Relaxed structures: Fm-3m KF(100) on R-3m RbNdS2(0001)

9 cells of KF(100) on 8 of RbNdS2(0001), with [01-3] along [11-20]; the film is strained by +2.1% and −4.7% in the plane and +0.8% along its normal. The learned potential PET-MAD placed the film on the substrate, for up to three pairs of terminations. DFT then relaxed up to 6 Å on each side of the interface, with the rest of the substrate held and the rest of the film rigid, and the same atoms of each slab alone.

The interface (63 F, 63 K, 24 Nd, 24 Rb and 48 S atoms), relaxed in r2SCAN+rVV10:
222
Lattice="4.1958 -7.2673 0 14.6853 3.6337 0 0 0 56" pbc="T T F"
Rb 6.263 -3.65 7.511
Rb 14.654 -3.65 7.511
Rb 4.165 -0.016 7.511
Rb 12.556 -0.017 7.511
S 8.363 -4.859 9.501
S 6.265 -1.225 9.501
S 14.656 -1.225 9.501
S 12.559 2.409 9.501
S 4.21 -4.834 9.55
S 12.601 -4.834 9.55
S 2.112 -1.2 9.55
S 10.503 -1.2 9.55
Nd 6.274 -6.064 11.128
Nd 4.176 -2.43 11.128
Nd 8.402 -2.414 11.055
Nd 12.568 -2.43 11.128
Nd 16.794 -2.414 11.055
Nd 6.304 1.22 11.055
Nd 10.47 1.203 11.128
Nd 14.696 1.22 11.055
S 6.311 -3.62 12.669
S 10.466 -3.645 12.667
S 14.703 -3.62 12.669
S 4.213 0.014 12.669
S 8.368 -0.011 12.667
S 12.605 0.014 12.669
S 16.759 -0.011 12.667
S 14.661 3.622 12.667
Rb 4.196 -4.845 14.924
Rb 8.392 -4.845 14.924
Rb 12.587 -4.845 14.924
Rb 2.098 -1.211 14.924
Rb 6.294 -1.211 14.924
Rb 10.489 -1.211 14.924
Rb 14.685 -1.211 14.924
Rb 12.587 2.422 14.924
S 6.294 -6.056 17.217
S 4.196 -2.422 17.217
S 8.392 -2.422 17.217
S 12.587 -2.422 17.217
S 16.783 -2.422 17.217
S 6.294 1.211 17.217
S 10.489 1.211 17.217
S 14.685 1.211 17.217
Nd 2.098 -3.634 18.743
Nd 6.294 -3.634 18.743
Nd 10.489 -3.634 18.743
Nd 14.685 -3.634 18.743
Nd 0 0 18.743
Nd 4.196 0 18.743
Nd 8.392 0 18.743
Nd 12.587 0 18.743
S 4.196 -4.845 20.268
S 8.392 -4.845 20.268
S 12.587 -4.845 20.268
S 2.098 -1.211 20.268
S 6.294 -1.211 20.268
S 10.489 -1.211 20.268
S 14.685 -1.211 20.268
S 12.587 2.422 20.268
Rb 6.294 -6.056 22.562
Rb 4.196 -2.422 22.562
Rb 8.392 -2.422 22.562
Rb 12.587 -2.422 22.562
Rb 16.783 -2.422 22.562
Rb 6.294 1.211 22.562
Rb 10.489 1.211 22.562
Rb 14.685 1.211 22.562
S 2.108 -3.627 24.861
S 6.289 -3.645 24.862
S 10.499 -3.634 24.857
S 14.674 -3.642 24.861
S 0.016 -0.003 24.859
S 4.181 -0.01 24.867
S 8.404 0.002 24.854
S 12.581 -0.011 24.862
Nd 4.178 -4.864 26.401
Nd 12.562 -4.865 26.403
Nd 8.414 -4.842 26.376
Nd 2.074 -1.23 26.418
Nd 6.314 -1.202 26.363
Nd 10.47 -1.231 26.4
Nd 14.708 -1.206 26.371
Nd 12.608 2.429 26.363
S 6.299 -6.065 27.926
S 4.198 -2.429 27.91
S 8.393 -2.421 27.9
S 12.595 -2.438 27.923
S 16.789 -2.426 27.886
S 6.294 1.2 27.927
S 10.483 1.208 27.9
S 14.675 1.202 27.941
Rb 14.74 -3.662 29.835
Rb 6.314 -3.628 29.818
Rb 4.204 -0.059 29.896
Rb 12.547 -0.033 29.852
K 7.799 1.444 31.829
K 15.378 1.48 31.941
K 4.531 -5.853 32.253
F 13.801 -3.987 32.449
K 8.174 -2.119 32.388
F 2.456 -0.34 32.393
F 6.03 -0.347 32.367
F 13.565 -0.343 32.442
F 6.341 -3.978 32.533
K 11.787 -2.23 32.481
F 9.902 -0.334 32.495
F 13.267 3.271 32.496
F 2.62 -3.973 32.57
F 10.07 -4.012 32.566
K 4.335 -2.211 32.618
K 15.584 -2.096 32.616
K 8.314 -5.726 32.721
K 11.555 1.491 32.703
F 4.598 -5.801 35.059
K 13.762 -4.002 35.136
F 8.094 -2.192 35.076
F 11.825 -2.149 35.117
K 2.34 -0.366 35.108
K 6.147 -0.349 35.103
K 9.807 -0.346 35.142
K 13.587 -0.341 35.134
F 15.324 1.45 35.124
K 13.381 3.263 35.141
F 8.318 -5.821 35.221
K 2.605 -3.984 35.169
K 6.328 -3.986 35.174
K 10.11 -4.004 35.17
F 15.545 -2.196 35.169
F 4.364 -2.15 35.174
F 7.858 1.452 35.15
F 11.586 1.467 35.214
K 4.596 -5.809 37.805
K 8.325 -5.809 37.805
F 2.614 -3.992 37.805
F 6.344 -3.992 37.805
F 10.074 -3.992 37.805
F 13.803 -3.992 37.805
K 4.363 -2.175 37.805
K 8.092 -2.175 37.805
K 11.822 -2.175 37.805
K 15.551 -2.176 37.805
F 2.381 -0.359 37.805
F 6.111 -0.359 37.805
F 9.84 -0.359 37.805
F 13.57 -0.359 37.805
K 7.859 1.458 37.805
K 11.589 1.458 37.805
K 15.318 1.458 37.805
F 13.337 3.275 37.805
F 4.596 -5.809 40.463
F 8.325 -5.809 40.463
K 2.614 -3.992 40.463
K 6.344 -3.992 40.463
K 10.074 -3.992 40.463
K 13.803 -3.992 40.463
F 4.363 -2.175 40.463
F 8.092 -2.175 40.463
F 11.822 -2.175 40.463
F 15.551 -2.176 40.463
K 2.381 -0.359 40.463
K 6.111 -0.359 40.463
K 9.84 -0.359 40.463
K 13.57 -0.359 40.463
F 7.859 1.458 40.463
F 11.589 1.458 40.463
F 15.318 1.458 40.463
K 13.337 3.275 40.463
K 4.596 -5.809 43.122
K 8.325 -5.809 43.122
F 2.614 -3.992 43.122
F 6.344 -3.992 43.122
F 10.074 -3.992 43.122
F 13.803 -3.992 43.122
K 4.363 -2.175 43.122
K 8.092 -2.175 43.122
K 11.822 -2.175 43.122
K 15.551 -2.176 43.122
F 2.381 -0.359 43.122
F 6.111 -0.359 43.122
F 9.84 -0.359 43.122
F 13.57 -0.359 43.122
K 7.859 1.458 43.122
K 11.589 1.458 43.122
K 15.318 1.458 43.122
F 13.337 3.275 43.122
F 4.601 -5.8 45.791
F 8.33 -5.8 45.791
K 2.623 -3.985 45.782
K 6.352 -3.985 45.782
K 10.082 -3.985 45.782
K 13.812 -3.985 45.782
F 4.368 -2.166 45.791
F 8.097 -2.166 45.791
F 11.827 -2.166 45.791
F 15.556 -2.166 45.791
K 2.39 -0.352 45.782
K 6.119 -0.352 45.782
K 9.849 -0.352 45.782
K 13.579 -0.352 45.782
F 7.864 1.467 45.791
F 11.594 1.467 45.791
F 15.323 1.467 45.791
K 13.345 3.282 45.782
K 4.596 -5.809 48.443
K 8.325 -5.809 48.443
F 2.615 -3.993 48.421
F 6.345 -3.993 48.421
F 10.074 -3.993 48.421
F 13.804 -3.993 48.421
K 4.362 -2.176 48.443
K 8.092 -2.176 48.443
K 11.822 -2.176 48.443
K 15.551 -2.176 48.443
F 2.382 -0.36 48.421
F 6.111 -0.36 48.421
F 9.841 -0.36 48.421
F 13.571 -0.36 48.421
K 7.859 1.458 48.443
K 11.589 1.458 48.443
K 15.318 1.458 48.443
F 13.338 3.274 48.421

The strained slab of Fm-3m KF(100) alone (63 F and 63 K atoms), relaxed in r2SCAN+rVV10:
126
Lattice="4.1958 -7.2673 0 14.6853 3.6337 0 0 0 30.24" pbc="T T F"
K 4.589 -5.824 7.136
K 8.318 -5.82 7.138
K 4.357 -2.19 7.138
K 8.085 -2.19 7.141
K 11.815 -2.183 7.14
K 15.544 -2.188 7.14
K 7.854 1.448 7.138
K 11.583 1.447 7.141
K 15.309 1.449 7.148
F 2.609 -4.008 7.164
F 6.337 -4.006 7.16
F 10.068 -4.003 7.162
F 13.796 -4.004 7.163
F 2.378 -0.373 7.162
F 6.103 -0.369 7.161
F 9.834 -0.369 7.159
F 13.565 -0.37 7.164
F 13.331 3.263 7.164
F 4.596 -5.823 9.798
F 8.323 -5.822 9.8
K 2.617 -4.012 9.809
K 6.344 -4.006 9.81
K 10.075 -4.008 9.806
K 13.804 -4.009 9.808
F 4.363 -2.191 9.799
F 8.092 -2.189 9.799
F 11.819 -2.184 9.8
F 15.551 -2.192 9.798
K 2.38 -0.375 9.807
K 6.107 -0.371 9.807
K 9.838 -0.373 9.808
K 13.572 -0.377 9.808
F 7.856 1.446 9.799
F 11.588 1.444 9.8
F 15.318 1.442 9.795
K 13.338 3.26 9.809
K 4.599 -5.827 12.465
K 8.329 -5.827 12.465
F 2.618 -4.01 12.465
F 6.347 -4.01 12.465
F 10.077 -4.01 12.465
F 13.806 -4.01 12.465
K 4.366 -2.193 12.465
K 8.095 -2.193 12.465
K 11.825 -2.193 12.465
K 15.555 -2.193 12.465
F 2.385 -0.376 12.465
F 6.114 -0.376 12.465
F 9.844 -0.376 12.465
F 13.573 -0.376 12.465
K 7.862 1.441 12.465
K 11.592 1.441 12.465
K 15.322 1.441 12.465
F 13.34 3.257 12.465
F 4.599 -5.827 15.124
F 8.329 -5.827 15.124
K 2.618 -4.01 15.124
K 6.347 -4.01 15.124
K 10.077 -4.01 15.124
K 13.806 -4.01 15.124
F 4.366 -2.193 15.124
F 8.095 -2.193 15.124
F 11.825 -2.193 15.124
F 15.555 -2.193 15.124
K 2.385 -0.376 15.124
K 6.114 -0.376 15.124
K 9.844 -0.376 15.124
K 13.573 -0.376 15.124
F 7.862 1.441 15.124
F 11.592 1.441 15.124
F 15.322 1.441 15.124
K 13.34 3.257 15.124
K 4.599 -5.827 17.783
K 8.329 -5.827 17.783
F 2.618 -4.01 17.783
F 6.347 -4.01 17.783
F 10.077 -4.01 17.783
F 13.806 -4.01 17.783
K 4.366 -2.193 17.783
K 8.095 -2.193 17.783
K 11.825 -2.193 17.783
K 15.555 -2.193 17.783
F 2.385 -0.376 17.783
F 6.114 -0.376 17.783
F 9.844 -0.376 17.783
F 13.573 -0.376 17.783
K 7.862 1.441 17.783
K 11.592 1.441 17.783
K 15.322 1.441 17.783
F 13.34 3.257 17.783
K 2.626 -4.003 20.443
K 6.356 -4.003 20.443
K 10.085 -4.003 20.443
K 13.815 -4.003 20.443
K 2.393 -0.369 20.443
K 6.123 -0.369 20.443
K 9.852 -0.369 20.443
K 13.582 -0.369 20.443
K 13.349 3.264 20.443
F 4.604 -5.817 20.452
F 8.334 -5.817 20.452
F 4.371 -2.184 20.452
F 8.1 -2.184 20.452
F 11.83 -2.184 20.452
F 15.56 -2.184 20.452
F 7.867 1.45 20.452
F 11.597 1.45 20.452
F 15.327 1.45 20.452
K 4.599 -5.827 23.104
K 8.328 -5.827 23.104
F 2.618 -4.011 23.082
F 6.348 -4.011 23.082
F 10.078 -4.011 23.082
F 13.807 -4.011 23.082
K 4.366 -2.193 23.104
K 8.095 -2.193 23.104
K 11.825 -2.193 23.104
K 15.555 -2.193 23.104
F 2.385 -0.377 23.082
F 6.115 -0.377 23.082
F 9.844 -0.377 23.082
F 13.574 -0.377 23.082
K 7.862 1.44 23.104
K 11.592 1.44 23.104
K 15.322 1.44 23.104
F 13.341 3.256 23.082
